Relaxed crystal structures

MgSiO3 (Cmcm), relaxed in HSE06:
{"group": "Cmcm", "cell": {"a": 2.679, "b": 9.083, "c": 6.646}, "sites": [["Mg", "4c", 0, 0.2603, 0.25], ["Si", "4a", 0, 0, 0], ["O", "4c", 0, 0.9274, 0.25], ["O", "8f", 0, 0.3742, 0.5556]]}

HfSiO4 (I41/a), relaxed in HSE06:
{"group": "I4_1/a", "origin": 2, "cell": {"a": 4.718, "c": 10.448}, "sites": [["Hf", "4b", 0, 0.25, 0.625], ["Si", "4a", 0, 0.25, 0.125], ["O", "16f", 0.1576, 0.9899, 0.2026]]}

MgHf2O5 (Imm2), relaxed in HSE06:
{"group": "Imm2", "cell": {"a": 3.408, "b": 10.75, "c": 5.091}, "sites": [["Mg", "2a", 0, 0, 0], ["Hf", "4d", 0, 0.3213, 0.0836], ["O", "2b", 0, 0.5, 0.2548], ["O", "4d", 0, 0.1792, 0.8148], ["O", "4d", 0, 0.14, 0.3121]]}

MgHf2O5 (C2/m), relaxed in HSE06:
{"group": "I2/m", "cell": {"a": 7.267, "b": 4.124, "c": 6.602, "beta": 91.95}, "sites": [["Mg", "2a", 0, 0, 0], ["Hf", "4i", 0.2953, 0.5, 0.0578], ["O", "2b", 0, 0.5, 0], ["O", "4i", 0.2585, 0, 0.1102], ["O", "4i", 0.0601, 0, 0.6881]]}
